Relaxed structures from a DFT study of Ru at the Σ5 (310)[001] symmetric tilt grain boundary in fcc Ir

They can include metastable forms and reference structures, such as a clean host or a free molecule. Learned potentials proposed many of the starting structures, and made any amorphous part.

A periodic cell (Ir175Ru), relaxed in r2SCAN with the first 24 atoms held:
176
Lattice="7.69 6.0794 0 -7.69 6.0794 0 0 0 27.5599" pbc="T T T"
Ir -0.961 2.527 0.591
Ir 2.884 2.526 0.591
Ir -0.961 8.606 0.591
Ir 2.884 8.606 0.591
Ir -6.729 6.672 1.089
Ir -2.884 6.672 1.089
Ir 0.961 6.672 1.089
Ir 4.806 6.672 1.089
Ir -4.806 4.866 1.811
Ir -0.961 4.866 1.811
Ir 2.884 4.866 1.811
Ir -0.961 10.945 1.811
Ir -0.961 1.826 25.749
Ir -4.806 7.905 25.749
Ir -0.961 7.905 25.749
Ir 2.884 7.905 25.749
Ir -2.884 3.633 26.471
Ir 0.961 3.632 26.471
Ir -2.884 9.712 26.471
Ir 0.961 9.712 26.471
Ir -4.806 5.566 26.968
Ir -0.961 5.566 26.968
Ir 2.884 5.566 26.968
Ir 6.729 5.566 26.968
Ir -2.883 3.018 2.315
Ir 0.962 3.018 2.315
Ir -2.883 9.098 2.315
Ir 0.962 9.098 2.315
Ir -0.961 1.224 2.914
Ir -4.806 7.303 2.915
Ir -0.961 7.303 2.914
Ir 2.884 7.303 2.914
Ir 4.804 5.45 3.542
Ir -6.73 5.451 3.541
Ir -2.885 5.451 3.541
Ir 0.959 5.451 3.541
Ir -0.963 3.639 4.188
Ir 2.881 3.639 4.188
Ir -0.963 9.718 4.189
Ir 2.882 9.718 4.188
Ir 0.96 1.827 4.756
Ir -2.885 7.907 4.757
Ir 0.96 7.906 4.756
Ir 4.805 7.907 4.756
Ir -4.807 6.076 5.36
Ir -0.963 6.076 5.359
Ir 2.882 6.076 5.359
Ir 6.728 6.076 5.359
Ir -2.886 4.26 5.979
Ir 0.959 4.26 5.98
Ir 4.804 4.261 5.98
Ir 0.96 10.34 5.98
Ir -0.963 2.42 6.606
Ir 2.882 2.419 6.607
Ir -0.963 8.498 6.607
Ir 2.882 8.499 6.606
Ir -6.73 6.704 7.176
Ir -2.886 6.703 7.179
Ir 0.958 6.704 7.176
Ir 4.804 6.704 7.176
Ir -4.808 4.863 7.805
Ir -0.964 4.863 7.805
Ir 2.881 4.862 7.803
Ir -0.963 10.942 7.803
Ir -2.887 3.048 8.423
Ir 0.958 3.047 8.424
Ir -2.887 9.13 8.42
Ir 0.958 9.126 8.424
Ir -0.964 1.216 9.025
Ir -4.809 7.295 9.029
Ir -0.965 7.295 9.029
Ir 2.88 7.296 9.025
Ir -6.733 5.483 9.591
Ir -2.885 5.485 9.596
Ir 0.962 5.483 9.591
Ir 4.804 5.482 9.594
Ir -0.966 3.672 10.243
Ir 2.88 3.67 10.243
Ir -0.962 9.749 10.243
Ir 2.884 9.751 10.243
Ir 0.958 1.819 10.868
Ir -2.888 7.892 10.885
Ir 0.956 7.899 10.868
Ir 4.802 7.893 10.864
Ir -4.801 6.107 11.484
Ir -0.976 6.107 11.484
Ir 2.877 6.104 11.467
Ir 6.726 6.104 11.467
Ir -2.889 4.268 11.973
Ir 0.949 4.261 11.971
Ir 4.801 4.254 11.97
Ir 0.964 10.34 11.971
Ir -0.968 2.45 12.691
Ir 2.885 2.442 12.689
Ir -0.97 8.521 12.689
Ir 2.883 8.529 12.691
Ir -6.73 6.597 13.19
Ru -2.887 6.6 13.182
Ir 0.956 6.597 13.19
Ir 4.803 6.593 13.188
Ir 0.961 3.542 14.37
Ir -2.885 3.553 14.369
Ir -2.885 9.612 14.368
Ir 0.959 9.621 14.37
Ir -4.811 5.475 14.864
Ir -0.962 5.475 14.864
Ir 2.881 5.472 14.863
Ir 6.726 5.473 14.863
Ir 0.957 1.204 15.593
Ir -2.887 7.269 15.572
Ir 0.958 7.283 15.592
Ir 4.802 7.284 15.589
Ir 2.882 3.049 16.092
Ir -0.965 3.053 16.092
Ir -0.966 9.128 16.092
Ir 2.881 9.133 16.092
Ir -2.887 4.848 16.691
Ir 0.962 4.846 16.695
Ir 4.803 4.845 16.689
Ir 0.954 10.925 16.694
Ir -4.809 6.699 17.315
Ir -0.964 6.699 17.315
Ir 2.882 6.7 17.318
Ir 6.725 6.7 17.318
Ir -2.884 2.433 17.966
Ir 0.96 2.433 17.966
Ir -2.884 8.512 17.965
Ir 0.961 8.512 17.966
Ir -4.808 4.246 18.533
Ir -0.964 4.246 18.533
Ir 2.882 4.245 18.532
Ir -0.964 10.325 18.532
Ir -6.732 6.077 19.138
Ir -2.886 6.078 19.136
Ir 0.959 6.077 19.138
Ir 4.803 6.076 19.137
Ir -0.962 1.813 19.756
Ir -4.807 7.892 19.755
Ir -0.962 7.892 19.755
Ir 2.883 7.893 19.756
Ir -2.886 3.656 20.383
Ir 0.959 3.655 20.383
Ir -2.885 9.735 20.38
Ir 0.96 9.735 20.383
Ir -4.807 5.451 20.954
Ir -0.962 5.451 20.954
Ir 2.882 5.451 20.953
Ir 6.729 5.451 20.953
Ir 0.96 1.214 21.581
Ir -2.885 7.294 21.581
Ir 0.96 7.293 21.581
Ir 4.805 7.293 21.581
Ir -0.961 3.03 22.2
Ir 2.884 3.03 22.2
Ir -0.961 9.109 22.2
Ir 2.884 9.109 22.2
Ir -2.884 4.861 22.803
Ir 0.961 4.861 22.803
Ir 4.806 4.86 22.801
Ir 0.961 10.94 22.803
Ir -4.808 6.674 23.371
Ir -0.963 6.674 23.371
Ir 2.882 6.674 23.371
Ir 6.727 6.674 23.371
Ir -2.884 2.407 24.019
Ir 0.961 2.407 24.019
Ir -2.884 8.486 24.019
Ir 0.961 8.486 24.019
Ir -4.805 4.26 24.645
Ir -0.96 4.26 24.645
Ir 2.885 4.26 24.645
Ir -0.96 10.34 24.645
Ir -6.728 6.055 25.244
Ir -2.883 6.055 25.244
Ir 0.962 6.055 25.244
Ir 4.807 6.055 25.243

A slab (Ir175Ru), relaxed in r2SCAN with the first 24 atoms held:
176
Lattice="7.69 6.0794 0 -7.69 6.0794 0 0 0 39.18" pbc="T T F"
Ir -0.961 1.838 17.777
Ir -4.806 7.916 17.777
Ir -0.96 7.917 17.777
Ir 2.884 7.917 17.777
Ir -2.883 3.642 18.5
Ir 0.962 3.641 18.5
Ir -2.883 9.721 18.5
Ir 0.962 9.721 18.5
Ir -4.806 5.579 18.999
Ir -0.961 5.579 18.999
Ir 2.884 5.579 18.999
Ir 6.73 5.579 18.999
Ir -0.961 2.539 20.18
Ir 2.884 2.539 20.18
Ir -0.96 8.618 20.18
Ir 2.884 8.618 20.18
Ir -6.728 6.681 20.678
Ir -2.883 6.681 20.678
Ir 0.962 6.681 20.678
Ir 4.807 6.681 20.678
Ir -4.806 4.878 21.401
Ir -0.961 4.878 21.401
Ir 2.884 4.877 21.401
Ir -0.96 10.957 21.401
Ir -2.888 3.671 6.49
Ir 0.957 3.671 6.49
Ir -2.888 9.751 6.49
Ir 0.957 9.751 6.49
Ir -4.81 5.445 7.03
Ir -0.965 5.445 7.03
Ir 2.88 5.444 7.03
Ir 6.725 5.445 7.03
Ir 0.959 1.213 7.559
Ir -2.886 7.293 7.559
Ir 0.959 7.292 7.559
Ir 4.804 7.293 7.559
Ir -0.965 3.026 8.089
Ir 2.88 3.026 8.089
Ir -0.965 9.105 8.089
Ir 2.88 9.105 8.089
Ir -2.885 4.899 8.76
Ir 0.96 4.899 8.76
Ir 4.805 4.899 8.76
Ir 0.96 10.978 8.76
Ir -4.807 6.736 9.355
Ir -0.962 6.736 9.355
Ir 2.883 6.736 9.355
Ir 6.728 6.736 9.355
Ir -2.885 2.439 9.961
Ir 0.96 2.439 9.961
Ir -2.885 8.518 9.961
Ir 0.96 8.518 9.961
Ir -4.807 4.262 10.563
Ir -0.962 4.262 10.563
Ir 2.883 4.262 10.563
Ir -0.962 10.341 10.563
Ir -6.73 6.092 11.167
Ir -2.885 6.092 11.167
Ir 0.96 6.092 11.167
Ir 4.805 6.092 11.167
Ir -0.963 1.833 11.796
Ir -4.808 7.912 11.796
Ir -0.963 7.912 11.796
Ir 2.882 7.912 11.796
Ir -2.885 3.655 12.393
Ir 0.96 3.655 12.394
Ir -2.885 9.734 12.394
Ir 0.96 9.734 12.394
Ir -4.806 5.466 12.984
Ir -0.961 5.466 12.984
Ir 2.884 5.466 12.984
Ir 6.729 5.466 12.984
Ir 0.96 1.229 13.616
Ir -2.885 7.309 13.616
Ir 0.96 7.309 13.616
Ir 4.805 7.309 13.616
Ir -0.962 3.044 14.23
Ir 2.883 3.044 14.23
Ir -0.962 9.123 14.23
Ir 2.883 9.123 14.23
Ir -2.885 4.872 14.827
Ir 0.96 4.872 14.827
Ir 4.805 4.872 14.827
Ir 0.96 10.951 14.826
Ir -4.806 6.685 15.398
Ir -0.961 6.685 15.398
Ir 2.884 6.685 15.398
Ir 6.729 6.685 15.398
Ir -2.884 2.422 16.051
Ir 0.961 2.422 16.051
Ir -2.884 8.502 16.051
Ir 0.961 8.502 16.051
Ir -4.806 4.273 16.672
Ir -0.961 4.273 16.672
Ir 2.885 4.273 16.672
Ir -0.961 10.352 16.672
Ir -6.729 6.066 17.274
Ir -2.884 6.066 17.275
Ir 0.961 6.066 17.275
Ir 4.806 6.066 17.275
Ir -2.884 3.027 21.904
Ir 0.961 3.027 21.904
Ir -2.883 9.106 21.904
Ir 0.961 9.106 21.904
Ir -0.961 1.234 22.507
Ir -4.806 7.313 22.506
Ir -0.96 7.312 22.506
Ir 2.884 7.312 22.506
Ir -6.729 5.462 23.128
Ir -2.884 5.462 23.127
Ir 0.961 5.462 23.127
Ir 4.807 5.461 23.127
Ir -0.961 3.646 23.78
Ir 2.885 3.646 23.78
Ir -0.961 9.725 23.781
Ir 2.883 9.725 23.78
Ir 0.961 1.832 24.353
Ir -2.885 7.912 24.352
Ir 0.96 7.912 24.352
Ir 4.804 7.911 24.353
Ir -4.807 6.083 24.949
Ir -0.962 6.084 24.948
Ir 2.884 6.082 24.949
Ir 6.728 6.085 24.946
Ir -2.885 4.269 25.561
Ir 0.961 4.269 25.562
Ir 4.807 4.268 25.564
Ir 0.96 10.348 25.565
Ir -0.961 2.424 26.195
Ir 2.881 2.425 26.191
Ir -0.961 8.506 26.196
Ir 2.887 8.504 26.191
Ir -6.73 6.692 26.786
Ir -2.884 6.695 26.785
Ir 0.96 6.695 26.785
Ir 4.805 6.692 26.786
Ir -4.809 4.873 27.383
Ir -0.963 4.869 27.38
Ir 2.884 4.873 27.383
Ir -0.962 10.941 27.395
Ir -2.886 3.051 28.011
Ir 0.961 3.051 28.011
Ir -2.879 9.133 28.015
Ir 0.954 9.133 28.015
Ir -0.962 1.218 28.615
Ir -4.801 7.305 28.613
Ir -0.962 7.309 28.615
Ir 2.877 7.305 28.613
Ir -6.738 5.469 29.218
Ir -2.885 5.48 29.217
Ir 0.961 5.48 29.217
Ir 4.814 5.469 29.218
Ir -0.962 3.696 29.821
Ir 2.886 3.695 29.821
Ru -0.962 9.774 29.831
Ir 2.88 9.775 29.821
Ir 0.961 1.857 30.415
Ir -2.875 7.948 30.414
Ir 0.95 7.947 30.414
Ir 4.804 7.936 30.415
Ir -4.816 6.062 31.086
Ir -0.964 6.07 31.088
Ir 2.887 6.062 31.086
Ir 6.726 6.054 31.078
Ir -2.888 4.253 31.615
Ir 0.96 4.253 31.615
Ir 4.813 4.252 31.61
Ir 0.95 10.331 31.61
Ir -0.965 2.406 32.145
Ir 2.881 2.4 32.143
Ir -0.965 8.491 32.139
Ir 2.881 8.479 32.143
Ir -6.739 6.714 32.686
Ir -2.894 6.71 32.682
Ir 0.964 6.71 32.682
Ir 4.81 6.714 32.686

A slab (Ir175Ru), relaxed in r2SCAN with the first 24 atoms held:
176
Lattice="7.69 6.0794 0 -7.69 6.0794 0 0 0 39.18" pbc="T T F"
Ir -0.961 1.838 17.777
Ir -4.806 7.916 17.777
Ir -0.96 7.917 17.777
Ir 2.884 7.917 17.777
Ir -2.883 3.642 18.5
Ir 0.962 3.641 18.5
Ir -2.883 9.721 18.5
Ir 0.962 9.721 18.5
Ir -4.806 5.579 18.999
Ir -0.961 5.579 18.999
Ir 2.884 5.579 18.999
Ir 6.73 5.579 18.999
Ir -0.961 2.539 20.18
Ir 2.884 2.539 20.18
Ir -0.96 8.618 20.18
Ir 2.884 8.618 20.18
Ir -6.728 6.681 20.678
Ir -2.883 6.681 20.678
Ir 0.962 6.681 20.678
Ir 4.807 6.681 20.678
Ir -4.806 4.878 21.401
Ir -0.961 4.878 21.401
Ir 2.884 4.877 21.401
Ir -0.96 10.957 21.401
Ir -2.888 3.671 6.49
Ir 0.957 3.671 6.49
Ir -2.888 9.751 6.49
Ir 0.957 9.751 6.49
Ir -4.81 5.444 7.03
Ir -0.965 5.444 7.03
Ir 2.88 5.444 7.03
Ir 6.725 5.444 7.03
Ir 0.959 1.213 7.559
Ir -2.886 7.292 7.559
Ir 0.959 7.292 7.559
Ir 4.804 7.292 7.559
Ir -0.965 3.026 8.089
Ir 2.88 3.026 8.089
Ir -0.965 9.105 8.089
Ir 2.88 9.105 8.089
Ir -2.885 4.899 8.76
Ir 0.96 4.899 8.76
Ir 4.805 4.899 8.76
Ir 0.96 10.978 8.76
Ir -4.807 6.736 9.355
Ir -0.962 6.736 9.355
Ir 2.883 6.736 9.355
Ir 6.728 6.736 9.355
Ir -2.885 2.439 9.961
Ir 0.96 2.439 9.961
Ir -2.885 8.518 9.961
Ir 0.96 8.518 9.961
Ir -4.807 4.262 10.563
Ir -0.962 4.262 10.563
Ir 2.883 4.261 10.563
Ir -0.962 10.341 10.563
Ir -6.73 6.092 11.167
Ir -2.885 6.092 11.167
Ir 0.96 6.092 11.167
Ir 4.805 6.092 11.167
Ir -0.963 1.833 11.796
Ir -4.808 7.912 11.796
Ir -0.963 7.912 11.796
Ir 2.882 7.912 11.796
Ir -2.885 3.655 12.394
Ir 0.96 3.655 12.394
Ir -2.885 9.734 12.394
Ir 0.96 9.734 12.394
Ir -4.806 5.466 12.984
Ir -0.961 5.466 12.984
Ir 2.884 5.466 12.984
Ir 6.729 5.466 12.984
Ir 0.96 1.229 13.616
Ir -2.884 7.309 13.616
Ir 0.96 7.309 13.616
Ir 4.805 7.309 13.616
Ir -0.962 3.044 14.23
Ir 2.883 3.044 14.23
Ir -0.962 9.123 14.23
Ir 2.883 9.123 14.23
Ir -2.885 4.872 14.827
Ir 0.96 4.872 14.827
Ir 4.805 4.872 14.827
Ir 0.96 10.951 14.827
Ir -4.806 6.685 15.398
Ir -0.961 6.685 15.398
Ir 2.884 6.685 15.398
Ir 6.729 6.685 15.398
Ir -2.884 2.422 16.051
Ir 0.961 2.422 16.051
Ir -2.884 8.502 16.051
Ir 0.961 8.502 16.051
Ir -4.806 4.273 16.672
Ir -0.961 4.273 16.672
Ir 2.884 4.273 16.672
Ir -0.961 10.352 16.672
Ir -6.729 6.066 17.274
Ir -2.884 6.066 17.275
Ir 0.961 6.066 17.275
Ir 4.806 6.066 17.275
Ir -2.884 3.027 21.904
Ir 0.961 3.027 21.903
Ir -2.884 9.106 21.904
Ir 0.961 9.106 21.904
Ir -0.961 1.233 22.506
Ir -4.806 7.313 22.506
Ir -0.96 7.313 22.506
Ir 2.885 7.313 22.506
Ir -6.729 5.462 23.127
Ir -2.884 5.462 23.127
Ir 0.961 5.462 23.127
Ir 4.806 5.462 23.129
Ir -0.961 3.646 23.781
Ir 2.884 3.646 23.78
Ir -0.961 9.725 23.78
Ir 2.884 9.725 23.78
Ir 0.96 1.832 24.351
Ir -2.885 7.912 24.352
Ir 0.96 7.912 24.351
Ir 4.805 7.912 24.352
Ir -4.807 6.084 24.949
Ir -0.962 6.084 24.949
Ir 2.882 6.083 24.949
Ir 6.729 6.083 24.949
Ir -2.884 4.27 25.562
Ir 0.962 4.268 25.562
Ir 4.806 4.271 25.559
Ir 0.96 10.347 25.563
Ir -0.961 2.426 26.195
Ir 2.884 2.426 26.196
Ir -0.961 8.505 26.196
Ir 2.883 8.505 26.195
Ir -6.732 6.694 26.782
Ir -2.885 6.695 26.786
Ir 0.962 6.694 26.782
Ir 4.805 6.693 26.785
Ir -4.808 4.873 27.383
Ir -0.963 4.873 27.383
Ir 2.882 4.871 27.385
Ir -0.962 10.95 27.385
Ir -2.885 3.051 28.01
Ir 0.961 3.052 28.012
Ir -2.885 9.123 28.014
Ir 0.959 9.132 28.012
Ir -0.961 1.22 28.615
Ir -4.799 7.305 28.617
Ir -0.97 7.304 28.618
Ir 2.882 7.3 28.615
Ir -6.725 5.48 29.216
Ir -2.885 5.488 29.222
Ir 0.956 5.48 29.216
Ir 4.805 5.476 29.216
Ir -0.96 3.696 29.822
Ir 2.897 3.683 29.824
Ir -0.976 9.762 29.824
Ir 2.881 9.775 29.822
Ir 0.962 1.857 30.416
Ru -2.885 7.942 30.434
Ir 0.958 7.936 30.416
Ir 4.805 7.939 30.416
Ir -4.801 6.076 31.074
Ir -0.973 6.075 31.075
Ir 2.883 6.062 31.087
Ir 6.723 6.062 31.087
Ir 0.964 4.25 31.618
Ir 4.804 4.246 31.608
Ir -2.886 4.257 31.615
Ir 0.954 10.329 31.618
Ir -0.962 2.403 32.145
Ir 2.886 2.402 32.144
Ir -0.97 8.481 32.144
Ir 2.878 8.483 32.145
Ir -6.727 6.702 32.681
Ir -2.888 6.726 32.682
Ir 0.954 6.701 32.682
Ir 4.802 6.719 32.689

A slab (Ir175Ru), relaxed in r2SCAN with the first 24 atoms held:
176
Lattice="7.69 6.0794 0 -7.69 6.0794 0 0 0 39.18" pbc="T T F"
Ir -0.961 1.838 17.777
Ir -4.806 7.916 17.777
Ir -0.96 7.917 17.777
Ir 2.884 7.917 17.777
Ir -2.883 3.642 18.5
Ir 0.962 3.641 18.5
Ir -2.883 9.721 18.5
Ir 0.962 9.721 18.5
Ir -4.806 5.579 18.999
Ir -0.961 5.579 18.999
Ir 2.884 5.579 18.999
Ir 6.73 5.579 18.999
Ir -0.961 2.539 20.18
Ir 2.884 2.539 20.18
Ir -0.96 8.618 20.18
Ir 2.884 8.618 20.18
Ir -6.728 6.681 20.678
Ir -2.883 6.681 20.678
Ir 0.962 6.681 20.678
Ir 4.807 6.681 20.678
Ir -4.806 4.878 21.401
Ir -0.961 4.878 21.401
Ir 2.884 4.877 21.401
Ir -0.96 10.957 21.401
Ir -2.888 3.672 6.49
Ir 0.957 3.671 6.49
Ir -2.888 9.751 6.49
Ir 0.957 9.751 6.49
Ir -4.81 5.445 7.03
Ir -0.965 5.445 7.03
Ir 2.88 5.445 7.03
Ir 6.725 5.445 7.03
Ir 0.959 1.213 7.559
Ir -2.886 7.293 7.559
Ir 0.959 7.293 7.559
Ir 4.804 7.292 7.559
Ir -0.965 3.026 8.089
Ir 2.88 3.026 8.089
Ir -0.965 9.105 8.089
Ir 2.88 9.105 8.089
Ir -2.885 4.899 8.76
Ir 0.96 4.899 8.76
Ir 4.805 4.899 8.76
Ir 0.96 10.979 8.76
Ir -4.807 6.736 9.355
Ir -0.962 6.736 9.355
Ir 2.883 6.736 9.355
Ir 6.728 6.736 9.355
Ir -2.885 2.439 9.961
Ir 0.96 2.439 9.961
Ir -2.885 8.519 9.961
Ir 0.96 8.519 9.961
Ir -4.807 4.262 10.563
Ir -0.962 4.262 10.563
Ir 2.883 4.262 10.563
Ir -0.962 10.341 10.563
Ir -6.73 6.092 11.167
Ir -2.885 6.092 11.167
Ir 0.96 6.092 11.167
Ir 4.805 6.092 11.167
Ir -0.963 1.833 11.796
Ir -4.808 7.912 11.796
Ir -0.963 7.912 11.796
Ir 2.882 7.912 11.796
Ir -2.885 3.655 12.393
Ir 0.96 3.655 12.394
Ir -2.885 9.734 12.394
Ir 0.96 9.734 12.393
Ir -4.806 5.466 12.983
Ir -0.961 5.466 12.984
Ir 2.884 5.466 12.984
Ir 6.729 5.466 12.984
Ir 0.96 1.229 13.616
Ir -2.884 7.309 13.616
Ir 0.96 7.309 13.616
Ir 4.805 7.309 13.616
Ir -0.962 3.044 14.23
Ir 2.883 3.044 14.23
Ir -0.962 9.123 14.23
Ir 2.883 9.123 14.23
Ir -2.885 4.872 14.826
Ir 0.96 4.872 14.827
Ir 4.805 4.872 14.827
Ir 0.96 10.951 14.827
Ir -4.806 6.685 15.398
Ir -0.961 6.685 15.398
Ir 2.884 6.685 15.398
Ir 6.729 6.685 15.398
Ir -2.884 2.422 16.051
Ir 0.961 2.422 16.051
Ir -2.884 8.502 16.051
Ir 0.961 8.502 16.051
Ir -4.806 4.273 16.672
Ir -0.961 4.273 16.672
Ir 2.884 4.273 16.672
Ir -0.961 10.352 16.672
Ir -6.729 6.066 17.274
Ir -2.884 6.066 17.275
Ir 0.961 6.066 17.275
Ir 4.806 6.066 17.275
Ir -2.884 3.027 21.904
Ir 0.961 3.026 21.904
Ir -2.884 9.106 21.903
Ir 0.962 9.106 21.903
Ir -0.961 1.234 22.507
Ir -4.805 7.313 22.506
Ir -0.961 7.313 22.507
Ir 2.884 7.313 22.506
Ir -6.729 5.462 23.127
Ir -2.884 5.462 23.128
Ir 0.961 5.462 23.128
Ir 4.806 5.462 23.127
Ir -0.961 3.646 23.781
Ir 2.884 3.645 23.781
Ir -0.961 9.727 23.779
Ir 2.884 9.725 23.781
Ir 0.961 1.832 24.352
Ir -2.884 7.912 24.352
Ir 0.96 7.912 24.353
Ir 4.804 7.912 24.352
Ir -4.806 6.084 24.948
Ir -0.962 6.083 24.949
Ir 2.882 6.084 24.948
Ir 6.728 6.084 24.948
Ir -2.884 4.269 25.563
Ir 0.961 4.269 25.563
Ir 4.806 4.269 25.563
Ir 0.96 10.348 25.563
Ir -0.961 2.426 26.195
Ir 2.885 2.425 26.195
Ir -0.962 8.508 26.192
Ir 2.882 8.504 26.195
Ir -6.729 6.695 26.785
Ir -2.883 6.695 26.787
Ir 0.959 6.695 26.787
Ir 4.804 6.695 26.785
Ir -4.811 4.871 27.381
Ir -0.962 4.871 27.383
Ir 2.886 4.871 27.381
Ir -0.963 10.952 27.384
Ir -2.886 3.052 28.011
Ir 0.961 3.052 28.011
Ir -2.883 9.13 28.012
Ir 0.958 9.13 28.012
Ir -0.962 1.218 28.611
Ir -4.807 7.301 28.616
Ir -0.962 7.292 28.627
Ir 2.882 7.301 28.617
Ir -6.729 5.478 29.218
Ir -2.878 5.48 29.22
Ir 0.953 5.479 29.22
Ir 4.804 5.478 29.218
Ir -0.962 3.704 29.825
Ir 2.88 3.698 29.82
Ir -0.962 9.775 29.826
Ir 2.886 9.777 29.821
Ir 0.96 1.86 30.417
Ir -2.879 7.933 30.42
Ir 0.954 7.933 30.42
Ir 4.805 7.94 30.417
Ir -4.802 6.061 31.098
Ru -0.965 6.087 31.067
Ir 2.873 6.062 31.098
Ir 6.725 6.068 31.087
Ir -2.876 4.26 31.611
Ir 0.948 4.259 31.612
Ir 4.799 4.253 31.617
Ir 0.963 10.332 31.617
Ir -0.965 2.412 32.145
Ir 2.883 2.403 32.146
Ir -0.964 8.481 32.147
Ir 2.878 8.483 32.146
Ir -6.732 6.713 32.686
Ir -2.857 6.7 32.678
Ir 0.927 6.7 32.679
Ir 4.802 6.713 32.686
